Relaxed surfaces of AlAs (F-43m)

Miller indices refer to the conventional cell with roughly a = 5.7 Å. A slab's termination, or an adsorbate's site, needn't be the most stable one. Unless it was free, the lattice is the bulk crystal's, which may come from another functional.

A (110) slab with Cl added as an adsorbate (Al8As8Cl, net moment 1 μB), relaxed in r2SCAN with the first 8 atoms held:
17
Lattice="4.0153 5.6785 0 -4.0153 5.6785 0 0 0 19.9429" pbc="T T F"
As -2.008 7.108 5.486
As 2.008 7.108 5.486
Al 0 0.282 6.199
Al 0 5.961 6.199
Al -2.008 8.366 7.594
Al 2.008 8.366 7.594
As 0 4.119 7.769
As 0 9.798 7.769
As -1.988 7.008 9.679
As 1.998 6.954 9.68
Al 0.022 11.263 9.772
Al -0.024 5.502 9.866
Al -1.858 3.076 11.295
As -0.064 9.649 11.62
Al 1.771 2.7 11.728
As 0.001 4.344 12.016
Cl -2.285 7.044 13.388

A (110) slab with Cl added as an adsorbate (Al8As8Cl, net moment 1 μB), relaxed in r2SCAN with the first 8 atoms held:
17
Lattice="4.0153 5.6785 0 -4.0153 5.6785 0 0 0 19.9429" pbc="T T F"
As -2.008 7.108 5.486
As 2.008 7.108 5.486
Al 0 0.282 6.199
Al 0 5.961 6.199
Al -2.008 8.366 7.594
Al 2.008 8.366 7.594
As 0 4.119 7.769
As 0 9.798 7.769
As -2.074 6.981 9.673
As 2.076 6.976 9.68
Al -0.003 5.63 9.779
Al 0.002 11.105 9.86
Al 1.591 2.833 11.573
Al -1.609 2.861 11.553
As -0.008 9.375 11.725
As -0.001 4.609 11.939
Cl 0.058 1.447 12.829
